Relaxed surfaces of AgI (P-3m1)

Miller indices refer to the conventional cell with roughly a = 4.5 Å, c = 7.2 Å. A slab's termination, or an adsorbate's site, needn't be the most stable one. Unless it was free, the lattice is the bulk crystal's, which may come from another functional.

A (0001) slab (4 Ag and 4 I atoms), relaxed in r2SCAN+rVV10:
8
Lattice="4.4395 0 0 -2.2197 3.8447 0 0 0 26.0737" pbc="T T F"
I 2.22 1.282 7.18
Ag 0 2.563 8.531
Ag 2.22 1.282 10.042
I 0 2.563 11.39
I 2.22 1.282 14.684
Ag 0 2.563 16.031
Ag 2.22 1.282 17.542
I 0 2.563 18.893

A (10-13) slab (14 Ag and 14 I atoms), relaxed in r2SCAN+rVV10:
28
Lattice="4.4395 0 0 2.2197 13.7429 0 0 0 29.7718" pbc="T T F"
I 4.439 0.766 7.082
Ag 2.22 1.683 8.536
I 4.439 11.406 9.284
I 2.22 4.235 9.701
Ag 2.22 13.395 9.669
Ag 4.439 2.61 10.181
I 2.22 8.049 11.338
Ag 4.439 9.866 11.734
Ag 4.439 12.838 11.674
I 4.439 0.817 12.303
I 4.439 4.835 13.476
Ag 2.22 9.574 13.745
Ag 2.22 6.636 13.881
I 4.439 11.368 14.185
I 2.22 1.656 15.587
Ag 4.439 6.388 15.891
Ag 4.439 3.45 16.027
I 2.22 8.189 16.296
I 2.22 12.207 17.469
Ag 2.22 3.158 18.037
Ag 2.22 0.186 18.098
I 4.439 4.975 18.434
Ag 2.22 10.414 19.59
I 4.439 8.79 20.071
Ag 2.22 13.372 20.102
I 2.22 1.618 20.488
Ag 4.439 11.341 21.236
I 2.22 12.258 22.69

A (01-13) slab (14 Ag and 14 I atoms), relaxed in r2SCAN+rVV10:
28
Lattice="4.4395 0 0 -2.2197 13.7429 0 0 0 31.1654" pbc="T T F"
I 2.22 1.898 7.253
Ag 0 2.976 8.558
I 0 5.677 9.238
Ag 2.22 1.883 10.058
Ag 2.22 5.842 11.079
Ag 0 3.764 11.416
I 2.22 8.743 11.372
I 0 0.932 11.472
Ag 0 9.021 13.204
I 2.22 4.228 13.362
I 0 11.908 13.491
Ag 2.22 7.106 13.743
Ag 2.22 12.278 15.301
I 0 1.421 15.6
I 0 7.424 15.565
Ag 0 10.31 15.865
Ag 2.22 1.739 17.422
I 2.22 10.679 17.675
I 2.22 4.616 17.803
Ag 2.22 13.566 17.961
Ag 0 5.08 19.749
I 0 7.912 19.693
I 2.22 0.101 19.793
Ag 2.22 3.002 20.086
Ag 2.22 6.962 21.107
I 0 3.167 21.927
Ag 0 5.868 22.607
I 2.22 6.946 23.912

A (10-12) slab (12 Ag and 12 I atoms), relaxed in r2SCAN+rVV10:
24
Lattice="4.4395 0 0 0 10.7219 0 0 0 29.917" pbc="T T F"
I 0 1.883 7.086
Ag 2.22 3.067 8.331
I 2.22 5.797 8.98
Ag 0 1.276 9.835
Ag 0 4.293 9.768
I 2.22 9.968 9.836
Ag 2.22 1.122 11.894
I 0 2.932 12.192
I 0 7.097 12.533
Ag 2.22 8.948 12.541
Ag 0 9.07 14.596
I 2.22 0.185 14.655
I 2.22 4.408 15.262
Ag 0 6.245 15.321
Ag 2.22 6.367 17.376
I 0 8.218 17.384
I 0 1.661 17.725
Ag 2.22 3.471 18.023
Ag 0 0.3 20.149
Ag 0 3.317 20.082
I 2.22 5.347 20.081
I 2.22 9.518 20.937
Ag 2.22 1.526 21.586
I 0 2.71 22.831

A (01-12) slab (12 Ag and 12 I atoms), relaxed in r2SCAN+rVV10:
24
Lattice="4.4395 0 0 0 10.7219 0 0 0 31.7033" pbc="T T F"
I 2.22 2.122 7.176
Ag 0 2.917 8.671
Ag 2.22 1.531 9.915
I 0 5.423 9.885
I 0 0.318 11.112
Ag 0 3.101 11.63
Ag 2.22 5.169 11.713
I 2.22 7.955 12.587
I 2.22 3.145 13.637
Ag 0 7.907 14.429
Ag 2.22 5.89 14.58
I 0 10.685 15.28
I 0 5.859 16.424
Ag 2.22 10.654 17.123
Ag 0 8.637 17.274
I 2.22 2.677 18.066
I 2.22 8.588 19.116
Ag 2.22 0.652 19.99
Ag 0 2.72 20.073
I 0 5.504 20.592
I 0 0.399 21.818
Ag 2.22 4.291 21.788
Ag 0 2.905 23.032
I 2.22 3.7 24.527

A (10-11) slab (10 Ag and 10 I atoms), relaxed in r2SCAN+rVV10:
20
Lattice="4.4395 0 0 2.2197 8.4033 0 0 0 29.9111" pbc="T T F"
I 4.428 3.517 7.603
I 2.212 7.82 8.181
Ag 2.209 5.03 8.408
Ag 4.43 6.632 9.382
Ag 4.436 3.82 10.41
I 2.213 1.917 11.072
I 4.441 6.155 12.119
Ag 2.221 4.356 12.43
Ag 2.218 1.868 13.973
I 4.437 0.121 14.548
I 2.223 4.372 15.363
Ag 4.441 2.625 15.938
Ag 4.438 0.137 17.481
I 4.438 6.741 17.792
I 4.447 2.577 18.84
Ag 2.223 0.674 19.502
Ag 4.449 6.265 20.529
Ag 2.23 7.866 21.503
I 2.228 5.076 21.73
I 2.231 0.977 22.308

A (01-11) slab (10 Ag and 10 I atoms), relaxed in r2SCAN+rVV10:
20
Lattice="4.4395 0 0 -2.2197 8.4033 0 0 0 31.1366" pbc="T T F"
I 2.205 2.336 7.056
Ag -0.016 2.558 8.733
Ag 2.202 0.85 9.43
I 2.202 7.721 10.167
I 0.004 4.482 10.74
Ag -0.009 1.742 11.62
Ag 2.225 3.693 12.392
I 2.208 1.131 13.521
I 2.224 6.044 14.12
Ag 2.217 3.429 15.308
Ag 0.003 5.366 15.829
I -0.004 2.751 17.017
I 0.012 7.664 17.616
Ag -0.005 5.102 18.745
Ag 2.229 7.053 19.517
I 2.215 4.313 20.397
I 0.017 1.074 20.97
Ag 0.017 7.945 21.707
Ag 2.236 6.237 22.404
I 0.014 6.459 24.08
